Relaxed surfaces of Zn4Fe2O7 (P21/m)

Miller indices refer to the conventional cell with roughly a = 13.8 Å, b = 3.2 Å, c = 13.8 Å, beta = 120.0°. A slab's termination, or an adsorbate's site, needn't be the most stable one. Unless it was free, the lattice is the bulk crystal's, which may come from another functional.

A (30-2) slab (24 Fe, 84 O and 48 Zn atoms), relaxed in r2SCAN+U:
156
Lattice="6.5273 0 0 -0.0013 36.4004 0 0 0 30.5227" pbc="T T F"
Zn 0.815 7.314 7.38
Zn 4.079 7.314 7.38
O 2.447 6.401 7.545
O 5.711 6.401 7.545
O 0.815 9.144 7.972
O 4.079 9.144 7.972
Fe 2.446 9.311 8.966
Fe 5.71 9.311 8.966
O 0.815 17.147 9.058
O 4.078 17.147 9.058
O 2.446 14.269 9.226
O 5.71 14.269 9.226
Fe 2.447 6.04 9.453
Fe 5.711 6.04 9.453
Zn 0.815 15.214 9.467
Zn 4.078 15.214 9.467
Zn 2.446 17.662 9.702
Zn 5.71 17.662 9.702
O 0.816 5.271 10.005
O 4.079 5.271 10.005
O 2.447 7.798 10.042
O 5.711 7.798 10.042
O 2.448 10.757 10.16
O 5.712 10.757 10.16
Zn 2.447 12.713 10.212
Zn 5.71 12.713 10.212
Zn 0.815 10.634 11.45
Zn 4.079 10.634 11.45
O 0.814 12.596 11.494
O 4.077 12.596 11.494
O 0.815 15.542 11.609
O 4.079 15.542 11.609
O 2.447 18.045 11.655
O 5.711 18.045 11.655
Zn 0.815 30.662 11.796
Zn 4.078 30.662 11.796
Zn 0.816 5.322 11.951
Zn 4.079 5.322 11.951
O 2.447 29.747 11.956
O 5.71 29.747 11.956
Zn 2.448 8.118 12.148
Zn 5.711 8.118 12.148
Fe 0.815 17.287 12.221
Fe 4.079 17.287 12.221
O 0.816 9.073 12.417
O 4.08 9.073 12.417
O 0.814 32.49 12.393
O 4.078 32.49 12.393
O 2.447 6.211 12.595
O 5.711 6.211 12.595
Fe 0.816 14.045 12.687
Fe 4.079 14.045 12.687
Fe 2.446 32.653 13.389
Fe 5.71 32.653 13.389
O 0.816 4.079 13.518
O 4.079 4.079 13.518
O 2.447 1.218 13.685
O 5.711 1.218 13.685
O 2.447 14.187 13.688
O 5.711 14.187 13.688
Fe 2.447 29.378 13.863
Fe 5.71 29.378 13.863
Zn 0.815 2.17 13.96
Zn 4.079 2.17 13.96
O 0.814 16.955 14.127
O 4.078 16.955 14.127
Zn 2.447 4.965 14.164
Zn 5.711 4.965 14.164
O 0.815 28.607 14.413
O 4.079 28.607 14.413
O 2.447 31.135 14.458
O 5.71 31.135 14.458
Zn 2.447 15.85 14.596
Zn 5.71 15.85 14.596
O 2.448 34.094 14.588
O 5.712 34.094 14.588
Zn 2.446 36.051 14.644
Zn 5.71 36.051 14.644
Zn 0.816 17.768 15.927
Zn 4.08 17.768 15.927
Zn 0.815 33.967 15.879
Zn 4.079 33.967 15.879
O 0.813 35.925 15.935
O 4.077 35.925 15.935
O 0.816 2.484 16.065
O 4.08 2.484 16.065
O 2.448 5.011 16.11
O 5.711 5.011 16.11
O 2.449 16.663 16.395
O 5.712 16.663 16.395
Zn 0.815 28.653 16.359
Zn 4.079 28.653 16.359
Zn 2.447 31.449 16.562
Zn 5.711 31.449 16.562
Fe 0.816 4.24 16.66
Fe 4.08 4.24 16.66
O 0.816 19.432 16.835
O 4.079 19.432 16.835
O 0.816 32.4 16.838
O 4.079 32.4 16.838
O 2.447 29.539 17.005
O 5.711 29.539 17.005
Fe 0.817 0.965 17.134
Fe 4.08 0.965 17.134
Fe 2.447 19.574 17.836
Fe 5.711 19.574 17.836
O 0.815 27.407 17.928
O 4.079 27.407 17.928
O 2.448 1.128 18.13
O 5.712 1.128 18.13
O 2.447 24.546 18.106
O 5.71 24.546 18.106
Fe 2.447 16.331 18.302
Fe 5.711 16.331 18.302
Zn 0.815 25.5 18.375
Zn 4.078 25.5 18.375
O 0.816 3.871 18.567
O 4.08 3.871 18.567
Zn 2.447 28.296 18.572
Zn 5.711 28.296 18.572
Zn 2.448 2.956 18.727
Zn 5.712 2.956 18.727
O 0.816 15.573 18.868
O 4.079 15.573 18.868
O 2.447 18.076 18.914
O 5.711 18.076 18.914
O 2.449 21.022 19.028
O 5.713 21.022 19.028
Zn 2.447 22.984 19.073
Zn 5.711 22.984 19.073
Zn 0.816 20.905 20.311
Zn 4.08 20.905 20.311
O 0.814 22.861 20.363
O 4.078 22.861 20.363
O 0.815 25.82 20.48
O 4.079 25.82 20.48
O 2.447 28.347 20.518
O 5.711 28.347 20.518
Zn 0.816 15.957 20.821
Zn 4.08 15.957 20.821
Zn 2.448 18.404 21.056
Zn 5.712 18.404 21.056
Fe 0.815 27.579 21.069
Fe 4.079 27.579 21.069
O 0.816 19.349 21.296
O 4.08 19.349 21.296
O 2.448 16.471 21.464
O 5.712 16.471 21.464
Fe 0.816 24.307 21.557
Fe 4.08 24.307 21.557
O 2.448 24.474 22.551
O 5.711 24.474 22.551
O 0.816 27.217 22.978
O 4.079 27.217 22.978
Zn 2.447 26.304 23.143
Zn 5.711 26.304 23.143

A (20-3) slab (24 Fe, 84 O and 48 Zn atoms), relaxed in r2SCAN+U:
156
Lattice="6.5273 0 0 -0.0014 36.4001 0 0 0 30.2091" pbc="T T F"
O 2.451 5.754 7.075
O 5.715 5.754 7.075
Zn 0.82 6.577 7.503
Zn 4.083 6.577 7.503
O 0.819 3.353 8.331
O 4.083 3.353 8.331
Fe 2.451 4.299 8.361
Fe 5.715 4.299 8.361
O 2.449 34.287 8.748
O 5.712 34.287 8.748
Zn 2.448 32.454 9.001
Zn 5.712 32.454 9.001
O 0.82 7.659 9.093
O 4.084 7.659 9.093
Zn 0.817 34.912 9.519
Zn 4.08 34.912 9.519
O 0.816 31.599 9.553
O 4.08 31.599 9.553
Zn 0.819 2.212 9.907
Zn 4.083 2.212 9.907
O 2.451 5.325 9.906
O 5.715 5.325 9.906
Fe 2.451 7.182 9.982
Fe 5.715 7.182 9.982
O 0.819 0.263 10.374
O 4.082 0.263 10.374
O 2.451 2.509 10.962
O 5.715 2.509 10.962
Zn 2.451 0.566 11.436
Zn 5.714 0.566 11.436
Fe 0.816 31.95 11.397
Fe 4.08 31.95 11.397
O 0.816 33.809 11.417
O 4.08 33.809 11.417
O 2.446 18.804 11.493
O 5.709 18.804 11.493
Zn 2.452 4.297 11.768
Zn 5.715 4.297 11.768
O 2.452 7.595 11.809
O 5.716 7.595 11.809
Zn 0.814 19.63 11.918
Zn 4.077 19.63 11.918
O 2.448 31.473 12.282
O 5.711 31.473 12.282
O 0.82 4.884 12.565
O 4.083 4.884 12.565
Zn 0.819 6.712 12.759
Zn 4.083 6.712 12.759
O 0.814 16.409 12.758
O 4.078 16.409 12.758
Fe 2.446 17.356 12.788
Fe 5.71 17.356 12.788
Fe 0.817 34.842 12.939
Fe 4.08 34.842 12.939
Zn 2.45 9.119 13.041
Zn 5.713 9.119 13.041
O 2.448 35.796 12.986
O 5.712 35.796 12.986
O 2.448 10.946 13.225
O 5.712 10.946 13.225
O 0.813 20.721 13.501
O 4.076 20.721 13.501
O 0.817 8.234 13.99
O 4.08 8.234 13.99
Zn 0.816 11.538 14.021
Zn 4.08 11.538 14.021
Zn 2.446 32.273 14.002
Zn 5.71 32.273 14.002
Zn 0.815 15.266 14.334
Zn 4.079 15.266 14.334
O 2.446 18.393 14.325
O 5.709 18.393 14.325
O 0.814 33.44 14.276
O 4.077 33.44 14.276
Fe 2.444 20.249 14.392
Fe 5.708 20.249 14.392
O 0.815 13.325 14.823
O 4.079 13.325 14.823
O 2.447 15.579 15.386
O 5.711 15.579 15.386
Fe 0.818 8.656 15.817
Fe 4.082 8.656 15.817
O 0.817 10.512 15.884
O 4.08 10.512 15.884
Zn 2.447 13.638 15.875
Zn 5.711 13.638 15.875
O 2.447 31.864 15.933
O 5.711 31.864 15.933
Zn 2.446 17.367 16.188
Zn 5.71 17.367 16.188
O 2.446 20.67 16.219
O 5.709 20.67 16.219
Zn 0.815 33.031 16.207
Zn 4.078 33.031 16.207
O 2.449 8.183 16.708
O 5.713 8.183 16.708
O 0.814 17.958 16.984
O 4.078 17.958 16.984
Zn 0.813 19.786 17.168
Zn 4.076 19.786 17.168
O 0.813 29.508 17.223
O 4.076 29.508 17.223
Fe 2.444 30.462 17.27
Fe 5.708 30.462 17.27
Fe 0.816 11.549 17.422
Fe 4.08 11.549 17.422
O 2.448 12.495 17.451
O 5.712 12.495 17.451
Zn 2.443 22.192 17.45
Zn 5.707 22.192 17.45
O 2.443 24.02 17.644
O 5.706 24.02 17.644
O 0.813 33.831 17.927
O 4.077 33.831 17.927
Zn 2.449 9.275 18.291
Zn 5.712 9.275 18.291
O 0.81 21.31 18.4
O 4.074 21.31 18.4
Zn 0.811 24.607 18.441
Zn 4.074 24.607 18.441
O 0.817 10.1 18.716
O 4.08 10.1 18.716
Zn 0.812 28.338 18.773
Zn 4.075 28.338 18.773
O 2.444 31.495 18.792
O 5.708 31.495 18.792
Fe 2.445 33.355 18.812
Fe 5.709 33.355 18.812
O 0.811 26.395 19.247
O 4.075 26.395 19.247
O 2.444 28.641 19.835
O 5.707 28.641 19.835
Fe 0.811 21.723 20.227
Fe 4.075 21.723 20.227
O 0.811 23.579 20.304
O 4.075 23.579 20.304
Zn 2.443 26.692 20.302
Zn 5.707 26.692 20.302
Zn 2.444 30.392 20.69
Zn 5.708 30.392 20.69
O 2.445 33.706 20.656
O 5.708 33.706 20.656
O 2.442 21.246 21.116
O 5.706 21.246 21.116
Zn 0.813 32.851 21.209
Zn 4.076 32.851 21.209
O 0.812 31.018 21.461
O 4.076 31.018 21.461
Fe 0.811 24.605 21.848
Fe 4.075 24.605 21.848
O 2.443 25.552 21.878
O 5.707 25.552 21.878
Zn 2.443 22.327 22.706
Zn 5.706 22.327 22.706
O 0.811 23.15 23.135
O 4.075 23.15 23.135

A (20-1) slab (16 Fe, 56 O and 32 Zn atoms), relaxed in r2SCAN+U:
104
Lattice="6.5273 0 0 -0.0008 23.7553 0 0 0 26.766" pbc="T T F"
O 0.815 16.924 7.227
O 4.079 16.924 7.227
Zn 0.815 6.956 7.402
Zn 4.078 6.956 7.402
O 0.815 8.864 7.647
O 4.078 8.864 7.647
O 2.446 6.09 7.734
O 5.71 6.09 7.734
Zn 2.447 17.551 7.762
Zn 5.711 17.551 7.762
O 2.447 14.128 7.928
O 5.71 14.128 7.928
Zn 0.815 15.102 7.988
Zn 4.079 15.102 7.988
Fe 2.446 9.212 8.594
Fe 5.71 9.212 8.594
Zn 2.447 12.785 9.188
Zn 5.711 12.785 9.188
O 2.449 10.853 9.5
O 5.712 10.853 9.5
O 2.448 18.292 9.609
O 5.712 18.292 9.609
Fe 2.447 6.086 9.676
Fe 5.71 6.086 9.676
O 2.447 7.923 9.931
O 5.711 7.923 9.931
O 0.816 15.823 10.033
O 4.079 15.823 10.033
Fe 0.816 17.652 10.307
Fe 4.08 17.652 10.307
O 0.815 5.433 10.36
O 4.079 5.433 10.36
O 0.814 12.908 10.47
O 4.078 12.908 10.47
Zn 0.816 10.972 10.79
Zn 4.079 10.972 10.79
Fe 0.816 14.554 11.371
Fe 4.08 14.554 11.371
Zn 2.448 8.627 11.94
Zn 5.712 8.627 11.94
O 0.816 9.615 12.028
O 4.08 9.615 12.028
O 0.814 17.683 12.242
O 4.078 17.683 12.242
Zn 0.816 5.844 12.263
Zn 4.079 5.844 12.263
O 2.447 14.88 12.328
O 5.711 14.88 12.328
O 2.448 6.836 12.732
O 5.711 6.836 12.732
Zn 2.447 16.684 12.909
Zn 5.71 16.684 12.909
Zn 0.816 18.818 13.857
Zn 4.08 18.818 13.857
O 0.816 4.912 14.034
O 4.08 4.912 14.034
O 0.815 20.622 14.438
O 4.079 20.622 14.438
Zn 2.448 5.904 14.503
Zn 5.711 5.904 14.503
O 2.448 17.82 14.524
O 5.712 17.82 14.524
O 2.447 2.132 14.738
O 5.711 2.132 14.738
Zn 0.815 3.12 14.826
Zn 4.079 3.12 14.826
Fe 2.447 20.949 15.395
Fe 5.71 20.949 15.395
Zn 2.448 0.775 15.976
Zn 5.711 0.775 15.976
O 2.449 22.594 16.296
O 5.712 22.594 16.296
O 2.449 6.314 16.406
O 5.712 6.314 16.406
Fe 2.446 17.85 16.459
Fe 5.71 17.85 16.459
O 2.447 19.679 16.733
O 5.71 19.679 16.733
O 0.817 3.824 16.835
O 4.08 3.824 16.835
Fe 0.817 5.661 17.09
Fe 4.08 5.661 17.09
O 0.815 17.211 17.157
O 4.078 17.211 17.157
O 0.815 0.894 17.266
O 4.078 0.894 17.266
Zn 0.816 22.717 17.578
Zn 4.079 22.717 17.578
Fe 0.817 2.536 18.172
Fe 4.081 2.536 18.172
Zn 2.448 20.401 18.778
Zn 5.711 20.401 18.778
O 0.816 21.374 18.838
O 4.08 21.374 18.838
O 0.817 5.657 19.032
O 4.081 5.657 19.032
Zn 0.816 17.952 19.004
Zn 4.079 17.952 19.004
O 2.449 2.883 19.119
O 5.712 2.883 19.119
Zn 2.449 4.791 19.364
Zn 5.712 4.791 19.364
O 2.447 18.578 19.539
O 5.711 18.578 19.539

A (10-2) slab (16 Fe, 56 O and 32 Zn atoms), relaxed in r2SCAN+U:
104
Lattice="6.5273 0 0 -0.0009 23.755 0 0 0 26.9832" pbc="T T F"
O 2.448 16.836 7.369
O 5.711 16.836 7.369
Zn 2.446 6.95 7.458
Zn 5.71 6.95 7.458
O 2.447 8.798 7.554
O 5.711 8.798 7.554
O 0.815 6.007 7.842
O 4.078 6.007 7.842
Zn 0.816 17.568 7.94
Zn 4.079 17.568 7.94
O 0.816 14.244 8.159
O 4.079 14.244 8.159
Zn 0.815 9.267 8.429
Zn 4.079 9.267 8.429
Fe 2.448 15.169 8.364
Fe 5.711 15.169 8.364
Zn 0.816 12.831 9.496
Zn 4.079 12.831 9.496
O 0.816 10.829 9.594
O 4.079 10.829 9.594
Fe 0.815 6.007 9.719
Fe 4.079 6.007 9.719
O 0.815 18.335 9.703
O 4.079 18.335 9.703
O 0.815 7.83 10.086
O 4.079 7.83 10.086
O 2.447 15.891 10.072
O 5.711 15.891 10.072
O 2.447 5.374 10.499
O 5.71 5.374 10.499
Fe 2.447 17.701 10.488
Fe 5.71 17.701 10.488
O 2.448 12.927 10.588
O 5.711 12.927 10.588
Zn 2.448 10.929 10.693
Zn 5.711 10.929 10.693
Zn 2.448 14.535 11.711
Zn 5.712 14.535 11.711
Fe 0.816 8.561 11.775
Fe 4.08 8.561 11.775
O 2.448 9.49 11.998
O 5.711 9.49 11.998
Zn 2.447 5.839 12.337
Zn 5.71 5.839 12.337
O 2.449 17.77 12.361
O 5.712 17.77 12.361
O 0.816 14.965 12.603
O 4.08 14.965 12.603
O 0.814 6.934 12.826
O 4.078 6.934 12.826
Zn 0.816 16.725 13.129
Zn 4.079 16.725 13.129
Zn 2.447 19.038 13.854
Zn 5.71 19.038 13.854
O 2.449 5.074 14.157
O 5.712 5.074 14.157
O 2.446 20.798 14.381
O 5.71 20.798 14.381
Zn 0.816 6.169 14.646
Zn 4.08 6.169 14.646
O 0.814 17.993 14.622
O 4.077 17.993 14.622
O 0.815 2.518 14.985
O 4.079 2.518 14.985
Fe 2.447 3.447 15.208
Fe 5.711 3.447 15.208
Zn 0.814 21.228 15.272
Zn 4.078 21.228 15.272
Zn 0.816 1.079 16.29
Zn 4.079 1.079 16.29
O 0.815 22.836 16.395
O 4.078 22.836 16.395
O 0.817 6.634 16.484
O 4.08 6.634 16.484
Fe 0.816 18.062 16.495
Fe 4.079 18.062 16.495
O 2.448 4.178 16.897
O 5.711 4.178 16.897
O 0.815 19.872 16.911
O 4.079 19.872 16.911
Fe 2.448 6.001 17.265
Fe 5.712 6.001 17.265
O 2.447 17.428 17.28
O 5.711 17.428 17.28
O 2.448 1.179 17.389
O 5.711 1.179 17.389
Zn 2.447 22.932 17.487
Zn 5.71 22.932 17.487
Zn 2.448 2.741 18.554
Zn 5.712 2.741 18.554
Fe 0.815 20.594 18.62
Fe 4.078 20.594 18.62
O 2.447 21.519 18.824
O 5.71 21.519 18.824
Zn 2.447 18.195 19.043
Zn 5.71 18.195 19.043
O 2.449 6.001 19.142
O 5.712 6.001 19.142
O 0.816 3.21 19.429
O 4.08 3.21 19.429
Zn 0.817 5.058 19.525
Zn 4.08 5.058 19.525
O 0.815 18.927 19.614
O 4.078 18.927 19.614

A (010) slab (16 Fe, 56 O and 32 Zn atoms), relaxed in r2SCAN+U:
104
Lattice="13.5637 0 0 6.5533 11.8753 0 0 0 25.5658" pbc="T T F"
O 13.481 7.96 6.747
O 10.661 6.826 6.991
O 13.734 10.924 7.008
O 15.739 6.016 7.112
Zn 7.763 0.776 7.227
Fe 13.968 6.291 7.24
Zn 8.88 6.497 7.191
O 8.803 2.225 7.267
O 7.123 6.679 7.306
Fe 11.68 8.383 7.275
O 3.95 2.973 7.411
Zn 3.403 4.666 7.392
Zn 14.689 9.409 7.405
Zn 11.187 5.774 8.597
Zn 12.573 11.037 8.649
O 6.294 1.068 8.708
Zn 5.223 2.64 8.743
Fe 8.461 3.325 8.657
O 6.708 3.997 8.683
O 9.433 4.985 8.718
O 13.09 5.485 8.669
Fe 6.332 5.825 8.692
O 4.407 5.853 8.734
Zn 16.567 7.15 8.69
O 15.881 8.854 8.695
O 11.399 9.541 8.751
Zn 7.423 0.949 10.33
O 4.235 3.06 10.341
Zn 8.908 6.038 10.308
Fe 13.839 6.099 10.346
O 15.715 6.069 10.329
O 10.72 6.884 10.311
O 13.422 7.899 10.259
Fe 11.67 8.553 10.332
O 13.826 10.842 10.28
O 8.658 2.418 10.366
Zn 3.712 4.843 10.367
O 7.056 6.448 10.398
Zn 14.977 9.282 10.39
O 13.067 5.414 11.933
Zn 11.204 5.809 11.944
Zn 12.745 10.926 11.942
O 6.282 1.035 11.967
Zn 5.16 2.613 11.975
Fe 8.433 3.333 11.972
O 6.697 3.995 12.023
O 9.416 4.99 11.984
Fe 6.303 5.803 11.991
O 4.412 5.853 11.989
Zn 16.453 7.091 11.976
O 15.928 8.861 11.988
O 11.462 9.477 11.96
O 13.423 7.879 13.541
Zn 7.373 0.948 13.623
O 8.658 2.397 13.605
O 4.191 3.014 13.577
Zn 3.667 4.783 13.59
O 15.707 6.022 13.576
Zn 8.916 6.064 13.62
Fe 13.817 6.071 13.574
O 7.053 6.46 13.632
O 10.704 6.883 13.58
Fe 11.687 8.54 13.592
Zn 14.96 9.262 13.59
O 13.837 10.839 13.598
Zn 5.142 2.592 15.175
Fe 8.448 3.321 15.233
O 13.064 5.426 15.167
O 4.404 5.806 15.236
Fe 6.281 5.775 15.219
Zn 16.407 7.032 15.199
O 15.884 8.816 15.224
O 11.462 9.455 15.199
Zn 12.696 10.924 15.235
O 6.293 1.031 15.285
O 6.697 3.974 15.305
O 9.4 4.989 15.254
Zn 11.211 5.835 15.257
O 8.721 2.333 16.814
O 15.712 6.021 16.831
O 10.686 6.889 16.845
Zn 14.897 9.233 16.822
Zn 7.546 0.838 16.915
O 4.238 3.02 16.87
Zn 3.553 4.724 16.875
Fe 13.787 6.048 16.873
O 7.03 6.388 16.896
O 13.411 7.877 16.883
Fe 11.658 8.547 16.908
O 13.825 10.806 16.858
Zn 8.933 6.099 16.967
Zn 5.431 2.466 18.16
Zn 16.716 7.208 18.173
O 16.166 8.901 18.158
Fe 8.439 3.491 18.29
O 12.997 5.192 18.259
Fe 6.152 5.583 18.325
O 11.318 9.65 18.296
Zn 12.357 11.1 18.338
Zn 11.24 5.374 18.374
O 4.38 5.858 18.452
O 6.386 0.952 18.557
O 9.459 5.047 18.574
O 6.638 3.915 18.819
